Relaxed surfaces of MgTiNi2 (Fm-3m)

Miller indices refer to the conventional cell with roughly a = 6.0 Å. A slab's termination, or an adsorbate's site, needn't be the most stable one. Unless it was free, the lattice is the bulk crystal's, which may come from another functional.

A (110) slab (7 Mg, 14 Ni and 7 Ti atoms), relaxed in r2SCAN:
28
Lattice="4.2224 0 0 0 5.9714 0 0 0 27.3672" pbc="T T F"
Mg 0 0 7.059
Ti 0 2.986 7.475
Ni 2.111 1.578 7.552
Ni 2.111 4.393 7.552
Ti 2.111 0 9.39
Ni 0 1.451 9.405
Ni 0 4.521 9.405
Mg 2.111 2.986 9.573
Mg 0 0 11.562
Ni 2.111 1.469 11.597
Ti 0 2.986 11.575
Ni 2.111 4.503 11.597
Ti 2.111 0 13.684
Ni 0 1.495 13.684
Mg 2.111 2.986 13.684
Ni 0 4.476 13.684
Mg 0 0 15.805
Ni 2.111 1.469 15.77
Ti 0 2.986 15.792
Ni 2.111 4.503 15.77
Mg 2.111 2.986 17.795
Ti 2.111 0 17.977
Ni 0 1.451 17.962
Ni 0 4.521 17.962
Ni 2.111 1.578 19.815
Ni 2.111 4.393 19.815
Ti 0 2.986 19.892
Mg 0 0 20.308

A (111) slab (5 Mg, 10 Ni and 5 Ti atoms), relaxed in r2SCAN with the first 10 atoms held:
20
Lattice="4.2224 0 0 -2.1112 3.6567 0 0 0 31.076" pbc="T T F"
Ni 2.111 1.219 11.659
Ti 0 0 12.521
Ni 0 2.438 13.383
Mg 2.111 1.219 14.245
Ni 0 0 15.107
Ti 0 2.438 15.969
Ni 2.111 1.219 16.831
Mg 0 0 17.693
Ni 0 2.438 18.555
Ti 2.111 1.219 19.417
Mg 0 0 7.229
Ni 0 2.438 8.4
Ti 2.111 1.219 9.035
Ni 0 0 9.887
Mg 0 2.438 10.838
Ni 0 0 20.238
Mg 0 2.438 21.098
Ni 2.111 1.219 22.275
Ti 0 0 22.8
Ni 0 2.438 23.484

A (331) slab (16 Mg, 32 Ni and 16 Ti atoms), relaxed in r2SCAN:
64
Lattice="4.2224 0 0 0 18.405 0 0 0 25.6594" pbc="T T F"
Mg 0 0.11 7.309
Ni 0 7.682 7.982
Ni 2.111 16.946 8.022
Ti 2.111 6.394 8.215
Ti 0 15.607 8.186
Mg 2.111 3.334 8.391
Mg 0 12.574 8.408
Ni 0 5.032 8.542
Ni 2.111 14.218 8.556
Ni 0 1.924 9.227
Ni 2.111 11.128 9.198
Ti 2.111 0.514 9.428
Ti 0 9.728 9.447
Ni 2.111 8.408 9.539
Ni 0 17.488 9.774
Mg 0 6.848 10.228
Mg 2.111 15.998 10.263
Ni 2.111 5.273 10.381
Ni 0 14.457 10.401
Ti 0 3.892 10.685
Ti 2.111 13.042 10.669
Ni 2.111 2.497 11.041
Ni 0 11.653 11.07
Mg 0 0.998 11.504
Mg 2.111 10.174 11.481
Ni 0 8.768 11.859
Ni 2.111 17.969 11.851
Ti 2.111 7.257 12.138
Ti 0 16.424 12.185
Ni 0 5.786 12.529
Ni 2.111 14.933 12.549
Mg 2.111 4.38 12.829
Mg 0 13.541 12.83
Ni 0 2.988 13.11
Ni 2.111 12.135 13.13
Ti 2.111 1.496 13.474
Ti 0 10.664 13.522
Ni 2.111 9.152 13.8
Ni 0 18.357 13.808
Mg 0 7.747 14.178
Mg 2.111 16.923 14.155
Ni 2.111 6.268 14.589
Ni 0 15.424 14.619
Ti 0 4.879 14.99
Ti 2.111 14.029 14.975
Ni 2.111 3.463 15.258
Ni 0 12.648 15.279
Mg 0 1.923 15.397
Mg 2.111 11.072 15.432
Ni 2.111 0.433 15.885
Ni 0 9.513 16.121
Ti 2.111 8.193 16.212
Ti 0 17.406 16.231
Ni 2.111 15.997 16.432
Ni 0 6.793 16.462
Ni 0 3.703 17.103
Ni 2.111 12.889 17.117
Mg 2.111 5.347 17.252
Mg 0 14.587 17.268
Ti 0 11.527 17.445
Ti 2.111 2.314 17.474
Ni 0 0.974 17.637
Ni 2.111 10.238 17.678
Mg 2.111 17.811 18.351

A (311) slab (14 Mg, 28 Ni and 14 Ti atoms), relaxed in r2SCAN:
56
Lattice="7.3134 0 0 2.4378 8.0853 0 0 0 27.303" pbc="T T F"
Mg 7.156 0.142 7.266
Ni 8.323 4.134 7.905
Ni 4.808 0.661 8.177
Ti 2.442 1.524 8.412
Ti 3.049 5.379 8.41
Ni 8.409 6.497 8.817
Mg 5.873 6.723 8.783
Ni 7.445 2.103 8.872
Mg 5.039 3.074 8.893
Ni 3.556 7.678 9.47
Ni 2.551 3.534 9.775
Ti 7.43 4.433 10.011
Ti 6.08 0.462 10.114
Ni 4.713 5.134 10.436
Ni 3.638 1.088 10.457
Mg 1.219 1.772 11.049
Mg 2.368 5.936 11.049
Ni 7.194 6.692 11.262
Ni 6.112 2.644 11.372
Ti 4.855 7.334 11.771
Ti 3.7 3.282 11.871
Ni 1.227 4.017 12.302
Ni 2.465 8.081 12.44
Mg 6.092 4.826 12.674
Mg 4.878 0.738 12.754
Ni 2.432 1.415 13.229
Ni 3.673 5.512 13.227
Ti 7.313 2.205 13.652
Ti 8.532 6.248 13.652
Ni 4.881 2.995 14.074
Ni 6.078 6.983 14.076
Mg 2.435 3.673 14.549
Mg 3.659 7.669 14.629
Ni 7.287 4.415 14.863
Ni 6.087 0.393 15.001
Ti 3.614 1.128 15.432
Ti 4.896 5.161 15.532
Ni 1.201 1.766 15.931
Ni 2.557 5.803 16.041
Mg 6.095 2.638 16.254
Mg 7.383 6.56 16.254
Ni 3.675 3.322 16.847
Ni 5.038 7.361 16.867
Ti 1.233 3.948 17.189
Ti 9.634 8.062 17.292
Ni 4.762 0.876 17.528
Ni 6.195 4.817 17.834
Mg 2.274 1.337 18.41
Ni 7.182 2.308 18.431
Mg 3.878 5.773 18.52
Ni 8.655 5.998 18.486
Ti 4.872 2.886 18.891
Ti 6.702 7.116 18.893
Ni 2.506 3.75 19.126
Ni 6.304 0.276 19.398
Mg 7.471 4.268 20.037
